Relaxed structures from a DFT study of C on Ga's site at the antiphase boundary on (110) in GaSb (F-43m)

They can include metastable forms, forms that only their symmetry keeps from distorting, and reference structures, such as a clean host or a free molecule. Many lattices were held, and may come from another functional. Learned potentials proposed many of the starting structures, and made any amorphous part.

A periodic cell with the fault and a point defect at one site (1 C, 63 Ga and 64 Sb atoms, charge +1), relaxed in r2SCAN:
128
Lattice="8.673 -6.1327 0 8.673 6.1327 0 0 0 34.7238" pbc="T T T"
Ga 6.5 -3.028 1.085
Ga 10.846 -3.028 1.085
Sb 4.353 -1.47 1.101
Sb 8.673 -1.495 1.091
Sb 12.992 -1.47 1.101
Ga 6.495 3.128 1.103
Ga 10.851 3.128 1.103
Sb 8.673 4.644 1.167
Ga 8.673 0.053 3.239
Ga 4.394 0.033 3.293
Ga 12.951 0.032 3.293
Sb 2.189 1.539 3.253
Sb 15.157 1.539 3.253
Sb 6.54 1.63 3.3
Sb 10.806 1.629 3.299
Ga 8.673 -6.081 3.355
Ga 6.6 -3.097 5.417
Ga 10.746 -3.097 5.417
Sb 8.673 -1.465 5.42
Sb 4.405 -1.55 5.451
Sb 12.941 -1.551 5.451
Ga 6.5 3.169 5.491
Ga 10.846 3.169 5.491
Sb 8.673 4.805 5.708
Sb 1.91 1.267 7.505
Sb 15.437 1.267 7.505
Sb 6.442 1.469 7.515
Sb 10.904 1.469 7.515
C 8.673 6.114 7.616
Ga 4.272 -0.148 7.688
Ga 8.673 -0.066 7.687
Ga 13.075 -0.148 7.688
Ga 8.674 4.884 9.332
Ga 4.36 -1.548 9.645
Ga 12.987 -1.548 9.645
Ga 8.673 -1.484 9.654
Sb 6.559 -3.115 9.779
Sb 10.788 -3.115 9.779
Sb 6.571 3.182 9.751
Sb 10.776 3.181 9.751
Sb 8.674 6.078 11.774
Sb 8.674 -0.06 11.902
Sb 4.386 -0.047 11.86
Sb 12.962 -0.047 11.86
Ga 2.179 1.448 11.923
Ga 15.168 1.448 11.923
Ga 6.55 1.52 11.896
Ga 10.797 1.52 11.896
Ga 8.674 4.554 13.997
Sb 6.502 -3.114 14.065
Sb 10.846 -3.114 14.066
Ga 8.674 -1.582 14.082
Ga 4.358 -1.547 14.062
Ga 12.99 -1.547 14.062
Sb 6.493 3.049 14.057
Sb 10.855 3.049 14.057
Sb 4.342 -0.038 16.242
Sb 8.674 -0.036 16.24
Sb 13.006 -0.038 16.242
Ga 2.17 1.489 16.242
Ga 6.506 1.501 16.236
Ga 10.843 1.501 16.236
Ga 15.179 1.489 16.242
Sb 8.674 6.089 16.187
Sb 6.51 -3.111 18.411
Sb 10.839 -3.111 18.411
Ga 4.342 -1.576 18.415
Ga 8.674 -1.57 18.418
Ga 13.007 -1.576 18.415
Sb 6.506 3.028 18.407
Sb 10.842 3.028 18.407
Ga 8.674 4.561 18.382
Sb 4.339 -0.042 20.586
Sb 8.674 -0.04 20.59
Sb 13.01 -0.042 20.586
Ga 2.168 1.491 20.587
Ga 6.507 1.495 20.586
Ga 10.842 1.495 20.586
Ga 15.18 1.491 20.587
Sb 8.674 6.088 20.569
Ga 4.34 -1.6 22.745
Ga 8.674 -1.601 22.748
Ga 13.009 -1.6 22.745
Ga 8.674 4.533 22.736
Sb 6.507 -3.131 22.77
Sb 10.842 -3.131 22.77
Sb 6.505 3.005 22.77
Sb 10.843 3.005 22.77
Sb 8.674 -6.096 24.858
Sb 4.339 0.038 24.858
Sb 8.674 0.039 24.858
Sb 13.01 0.038 24.859
Ga 6.506 -4.543 25.042
Ga 10.842 -4.543 25.042
Ga 6.506 1.593 25.042
Ga 10.842 1.593 25.042
Ga 6.506 -3.115 27.016
Ga 10.841 -3.115 27.016
Ga 6.505 3.02 27.018
Ga 10.842 3.02 27.018
Sb 4.339 -1.56 27.203
Sb 8.674 -1.56 27.201
Sb 13.009 -1.56 27.203
Sb 8.674 4.572 27.208
Ga 8.674 -6.056 29.328
Sb 6.506 -4.528 29.289
Sb 10.841 -4.528 29.289
Ga 4.339 0.079 29.313
Ga 8.674 0.081 29.31
Ga 13.008 0.079 29.313
Sb 6.506 1.61 29.292
Sb 10.841 1.61 29.292
Ga 6.508 -3.016 31.468
Ga 10.838 -3.016 31.467
Sb 4.34 -1.481 31.474
Sb 8.673 -1.476 31.471
Sb 13.007 -1.481 31.474
Ga 6.506 3.121 31.475
Ga 10.84 3.121 31.475
Sb 8.673 4.656 31.503
Sb 6.504 -4.552 33.644
Sb 10.842 -4.552 33.644
Ga 4.343 0.055 33.641
Ga 8.673 0.053 33.643
Ga 13.003 0.055 33.641
Ga 8.673 -6.083 33.691
Sb 6.506 1.594 33.657
Sb 10.84 1.594 33.657

A periodic cell with the fault and a point defect at one site (1 C, 63 Ga and 64 Sb atoms, charge +1), relaxed in r2SCAN:
128
Lattice="8.673 -6.1327 0 8.673 6.1327 0 0 0 34.7238" pbc="T T T"
Ga 6.451 -3.029 1.124
Sb 8.652 -1.516 1.076
Sb 13.035 -1.516 1.076
Sb 4.303 -1.437 1.123
Ga 6.562 3.105 1.124
Ga 10.843 3.123 1.071
Sb 8.711 4.697 1.124
Ga 10.843 -2.999 1.171
Sb 10.843 1.577 3.237
Ga 8.682 -6.043 3.323
Ga 8.761 -0.054 3.263
Ga 12.924 -0.054 3.263
Ga 4.331 0.09 3.322
Sb 6.567 1.5 3.271
Sb 15.119 1.5 3.272
Sb 10.844 -4.388 3.513
Ga 6.595 -3.073 5.388
C 10.84 -3.035 5.391
Sb 8.95 -1.695 5.413
Sb 12.732 -1.697 5.411
Sb 4.404 -1.505 5.419
Ga 6.416 3.06 5.388
Ga 10.842 3.132 5.385
Sb 8.608 4.628 5.419
Sb 10.841 -4.472 7.204
Sb 6.558 1.428 7.461
Sb 15.125 1.427 7.461
Sb 10.842 1.506 7.489
Ga 0.024 0.004 7.603
Ga 4.313 0.005 7.603
Ga 8.763 -0.143 7.657
Ga 12.921 -0.144 7.656
Ga 8.661 -1.513 9.645
Ga 13.023 -1.514 9.645
Ga 4.274 -1.413 9.616
Ga 8.736 4.719 9.616
Sb 10.842 -3.053 9.711
Sb 6.444 -3.019 9.758
Sb 6.566 3.114 9.759
Sb 10.842 3.103 9.828
Sb 8.667 -0.072 11.891
Sb 13.017 -0.073 11.891
Sb 4.354 -0.039 11.89
Ga 10.842 1.448 11.931
Ga 2.168 1.453 11.875
Ga 6.529 1.497 11.903
Ga 15.154 1.497 11.902
Sb 8.656 6.094 11.89
Sb 10.842 -3.102 14.031
Sb 6.501 -3.105 14.071
Ga 4.34 -1.566 14.077
Ga 8.67 -1.573 14.082
Ga 13.013 -1.573 14.081
Sb 6.509 3.028 14.071
Sb 10.842 3.03 14.067
Ga 8.671 4.567 14.077
Sb 4.336 -0.038 16.246
Sb 8.677 -0.042 16.249
Sb 13.007 -0.042 16.249
Ga 2.169 1.497 16.222
Ga 6.508 1.49 16.247
Ga 10.842 1.498 16.249
Ga 15.175 1.49 16.247
Sb 8.675 6.095 16.246
Sb 6.505 -3.107 18.415
Sb 10.842 -3.109 18.404
Ga 4.336 -1.573 18.423
Ga 8.674 -1.575 18.424
Ga 13.009 -1.575 18.424
Sb 6.506 3.026 18.416
Sb 10.842 3.026 18.42
Ga 8.674 4.56 18.423
Sb 4.338 -0.038 20.594
Sb 8.674 -0.041 20.595
Sb 13.01 -0.041 20.595
Ga 2.169 1.495 20.588
Ga 6.507 1.495 20.593
Ga 10.842 1.494 20.596
Ga 15.177 1.495 20.593
Sb 8.673 6.095 20.594
Sb 6.505 -3.126 22.777
Sb 10.842 -3.127 22.779
Ga 4.337 -1.597 22.752
Ga 8.674 -1.599 22.752
Ga 13.01 -1.599 22.752
Sb 6.506 3.007 22.777
Sb 10.842 3.008 22.777
Ga 8.674 4.536 22.752
Sb 8.673 -6.091 24.866
Sb 4.338 0.042 24.866
Sb 8.674 0.041 24.864
Sb 13.01 0.041 24.864
Ga 6.504 -4.538 25.047
Ga 6.507 1.595 25.047
Ga 10.842 1.595 25.046
Ga 10.842 -4.54 25.054
Ga 6.504 -3.111 27.022
Ga 10.842 -3.114 27.036
Ga 6.507 3.022 27.022
Ga 10.842 3.024 27.019
Sb 4.337 -1.556 27.209
Sb 8.674 -1.558 27.206
Sb 13.01 -1.558 27.206
Sb 8.674 4.577 27.209
Ga 8.675 -6.049 29.32
Sb 6.504 -4.525 29.295
Sb 10.842 -4.521 29.321
Ga 4.336 0.083 29.32
Ga 8.677 0.082 29.312
Ga 13.007 0.082 29.312
Sb 6.508 1.608 29.294
Sb 10.842 1.614 29.291
Ga 6.5 -3.01 31.472
Ga 10.842 -3.016 31.518
Sb 4.337 -1.471 31.483
Sb 8.674 -1.483 31.469
Sb 13.011 -1.483 31.469
Ga 6.511 3.123 31.472
Ga 10.842 3.121 31.475
Sb 8.675 4.662 31.483
Ga 8.669 0.045 33.633
Ga 13.017 0.045 33.633
Sb 10.843 1.575 33.646
Ga 8.665 -6.068 33.654
Sb 10.843 -4.551 33.717
Sb 6.491 -4.533 33.656
Ga 4.348 0.065 33.654
Sb 6.521 1.601 33.656

A periodic cell with the fault and a point defect at one site (1 C, 63 Ga and 64 Sb atoms, charge +1), relaxed in r2SCAN:
128
Lattice="8.673 -6.1327 0 8.673 6.1327 0 0 0 34.7238" pbc="T T T"
Ga 6.589 -3.114 1.096
Ga 10.758 -3.114 1.096
Sb 4.395 -1.56 1.1
Sb 12.952 -1.561 1.1
Sb 8.673 -1.487 1.064
Ga 6.516 3.162 1.159
Ga 10.831 3.162 1.159
Sb 8.674 4.819 1.349
C 8.673 -6.105 3.231
Sb 6.772 -4.775 3.239
Sb 10.574 -4.775 3.239
Ga 4.257 -0.035 3.239
Ga 8.674 0.027 3.236
Ga 13.09 -0.036 3.239
Sb 6.448 1.541 3.242
Sb 10.899 1.541 3.242
Sb 8.674 4.838 5.128
Ga 6.517 3.19 5.303
Ga 10.83 3.19 5.303
Ga 6.595 -3.09 5.367
Ga 10.751 -3.09 5.367
Sb 4.398 -1.545 5.387
Sb 8.673 -1.464 5.421
Sb 12.949 -1.545 5.387
Sb 6.546 1.557 7.439
Sb 10.801 1.557 7.439
Sb 2.187 1.468 7.488
Sb 15.16 1.468 7.488
Ga 4.399 -0.056 7.632
Ga 12.948 -0.056 7.631
Ga 8.673 6.074 7.557
Ga 8.673 -0.036 7.686
Ga 4.363 -1.456 9.629
Ga 8.673 -1.481 9.642
Ga 12.985 -1.456 9.629
Ga 8.674 4.629 9.554
Sb 6.506 -3.037 9.814
Sb 10.841 -3.037 9.814
Sb 6.489 3.119 9.798
Sb 10.858 3.119 9.798
Sb 8.674 6.066 11.834
Sb 4.34 -0.057 11.898
Sb 8.674 -0.055 11.897
Sb 13.007 -0.057 11.898
Ga 2.165 1.462 11.927
Ga 6.504 1.475 11.922
Ga 10.844 1.475 11.922
Ga 15.182 1.462 11.927
Ga 8.674 4.565 14.045
Sb 6.509 -3.108 14.076
Sb 10.838 -3.108 14.076
Ga 4.341 -1.574 14.082
Ga 8.674 -1.568 14.086
Ga 13.006 -1.575 14.082
Sb 6.506 3.03 14.073
Sb 10.842 3.03 14.073
Sb 8.674 6.088 16.232
Sb 4.339 -0.041 16.251
Sb 8.674 -0.04 16.256
Sb 13.009 -0.041 16.251
Ga 2.168 1.49 16.251
Ga 6.507 1.494 16.251
Ga 10.842 1.494 16.251
Ga 15.18 1.49 16.251
Sb 6.507 -3.11 18.422
Sb 10.842 -3.11 18.422
Ga 4.34 -1.574 18.426
Ga 8.674 -1.575 18.429
Ga 13.009 -1.574 18.426
Sb 6.505 3.026 18.422
Sb 10.843 3.026 18.422
Ga 8.674 4.558 18.416
Sb 4.339 -0.039 20.599
Sb 8.674 -0.039 20.599
Sb 13.01 -0.039 20.599
Ga 2.169 1.493 20.597
Ga 6.506 1.496 20.598
Ga 10.842 1.496 20.598
Ga 15.179 1.493 20.597
Sb 8.674 6.092 20.596
Sb 6.507 -3.127 22.781
Sb 10.842 -3.127 22.781
Ga 4.34 -1.597 22.756
Ga 8.674 -1.597 22.754
Ga 13.009 -1.597 22.756
Sb 6.505 3.009 22.783
Sb 10.844 3.009 22.783
Ga 8.674 4.536 22.76
Sb 8.674 -6.094 24.884
Sb 4.339 0.043 24.871
Sb 8.674 0.044 24.867
Sb 13.01 0.042 24.871
Ga 6.507 -4.539 25.049
Ga 10.842 -4.539 25.049
Ga 6.507 1.597 25.052
Ga 10.842 1.597 25.052
Ga 6.509 -3.11 27.021
Ga 10.84 -3.11 27.021
Ga 6.507 3.024 27.028
Ga 10.841 3.024 27.028
Sb 4.34 -1.558 27.213
Sb 8.674 -1.552 27.21
Sb 13.008 -1.558 27.213
Sb 8.674 4.575 27.236
Sb 6.507 -4.53 29.292
Sb 10.841 -4.53 29.292
Ga 4.343 0.085 29.318
Ga 8.674 0.084 29.321
Ga 13.006 0.084 29.318
Sb 6.506 1.618 29.306
Sb 10.842 1.618 29.306
Ga 8.674 -6.058 29.365
Ga 6.501 -3.021 31.466
Ga 10.847 -3.022 31.466
Sb 4.353 -1.465 31.485
Sb 8.674 -1.489 31.474
Sb 12.994 -1.465 31.485
Ga 6.496 3.132 31.488
Ga 10.852 3.132 31.488
Sb 8.674 4.649 31.55
Sb 6.483 -4.579 33.635
Sb 10.864 -4.58 33.635
Ga 8.674 0.061 33.624
Ga 8.673 -6.064 33.73
Ga 4.391 0.041 33.678
Ga 12.956 0.041 33.678
Sb 6.541 1.634 33.684
Sb 10.807 1.634 33.684

A periodic cell with the fault and a point defect at one site (1 C, 63 Ga and 64 Sb atoms, charge +1), relaxed in r2SCAN:
128
Lattice="8.673 -6.1327 0 8.673 6.1327 0 0 0 34.7238" pbc="T T T"
Ga 6.585 -3.096 1.071
C 10.845 -3.042 1.068
Sb 8.942 -1.709 1.065
Sb 12.745 -1.707 1.067
Sb 4.394 -1.522 1.066
Ga 6.427 3.036 1.071
Ga 10.842 3.097 1.07
Sb 8.617 4.611 1.066
Sb 10.842 -4.384 2.951
Ga 8.686 -6.037 3.149
Ga 4.325 0.095 3.149
Ga 8.761 -0.052 3.212
Ga 12.923 -0.051 3.213
Sb 6.565 1.503 3.207
Sb 15.119 1.504 3.208
Sb 10.841 1.579 3.241
Ga 6.452 -2.996 5.335
Ga 10.842 -2.984 5.283
Ga 6.558 3.136 5.334
Sb 8.655 -1.498 5.408
Sb 13.028 -1.498 5.408
Sb 4.3 -1.411 5.36
Ga 10.841 3.151 5.388
Sb 8.71 4.722 5.36
Sb 2.168 1.491 7.411
Sb 6.521 1.523 7.465
Sb 10.841 1.501 7.476
Sb 15.16 1.522 7.465
Ga 8.668 -0.051 7.672
Ga 13.014 -0.051 7.672
Ga 4.347 -0.036 7.652
Ga 8.662 6.097 7.652
Ga 4.338 -1.464 9.631
Ga 8.672 -1.476 9.641
Ga 13.01 -1.476 9.641
Ga 8.671 4.669 9.631
Sb 6.5 -3.023 9.814
Sb 10.841 -3.032 9.767
Sb 6.509 3.109 9.814
Sb 10.841 3.113 9.81
Sb 4.337 -0.056 11.897
Sb 8.677 -0.06 11.902
Sb 13.005 -0.06 11.902
Ga 2.168 1.471 11.904
Ga 6.509 1.467 11.928
Ga 10.841 1.475 11.93
Ga 15.174 1.467 11.928
Sb 8.673 6.077 11.897
Sb 6.504 -3.105 14.08
Sb 10.841 -3.107 14.069
Ga 4.336 -1.569 14.085
Ga 8.674 -1.573 14.087
Ga 13.008 -1.573 14.087
Sb 6.506 3.028 14.08
Sb 10.841 3.03 14.084
Ga 8.673 4.563 14.085
Sb 4.338 -0.04 16.258
Sb 8.674 -0.042 16.259
Sb 13.009 -0.042 16.259
Ga 2.169 1.492 16.251
Ga 6.507 1.493 16.256
Ga 10.842 1.492 16.257
Ga 15.176 1.493 16.256
Sb 8.672 6.093 16.258
Sb 6.504 -3.107 18.428
Sb 10.842 -3.109 18.43
Ga 4.337 -1.573 18.431
Ga 8.674 -1.576 18.432
Ga 13.01 -1.576 18.432
Sb 6.506 3.026 18.429
Sb 10.842 3.026 18.428
Ga 8.674 4.56 18.431
Sb 4.338 -0.037 20.606
Sb 8.675 -0.04 20.604
Sb 13.01 -0.04 20.604
Ga 2.169 1.496 20.611
Ga 6.508 1.495 20.602
Ga 10.843 1.495 20.6
Ga 15.177 1.496 20.602
Sb 8.673 6.095 20.606
Sb 6.506 -3.124 22.788
Sb 10.843 -3.127 22.806
Ga 4.338 -1.595 22.76
Ga 8.676 -1.598 22.759
Ga 13.01 -1.598 22.759
Sb 6.507 3.009 22.788
Sb 10.843 3.011 22.783
Ga 8.674 4.538 22.76
Sb 8.674 -6.088 24.878
Sb 4.339 0.044 24.878
Sb 8.678 0.043 24.872
Sb 13.009 0.043 24.872
Ga 10.843 1.601 25.05
Ga 6.504 -4.538 25.054
Ga 10.843 -4.54 25.083
Ga 6.51 1.595 25.054
Ga 6.501 -3.108 27.026
Ga 6.513 3.025 27.026
Ga 10.843 3.025 27.027
Ga 10.843 -3.117 27.073
Sb 8.673 -1.56 27.211
Sb 13.013 -1.56 27.211
Sb 4.338 -1.549 27.223
Sb 8.675 4.584 27.223
Ga 8.665 -6.04 29.331
Sb 6.491 -4.51 29.306
Ga 4.348 0.092 29.331
Ga 8.67 0.073 29.313
Ga 13.016 0.073 29.312
Sb 6.523 1.623 29.306
Sb 10.843 1.598 29.295
Sb 10.843 -4.529 29.369
Ga 6.451 -3.027 31.51
Sb 8.652 -1.514 31.462
Sb 13.034 -1.514 31.462
Sb 4.303 -1.433 31.51
Ga 6.561 3.106 31.51
Ga 10.843 3.126 31.457
Sb 8.709 4.7 31.509
Ga 10.843 -2.998 31.561
Ga 8.76 -0.048 33.647
Ga 12.925 -0.047 33.647
Sb 10.842 1.581 33.623
Ga 8.686 -6.035 33.708
Ga 4.326 0.098 33.708
Sb 6.565 1.506 33.658
Sb 15.12 1.506 33.658
Sb 10.842 -4.379 33.904
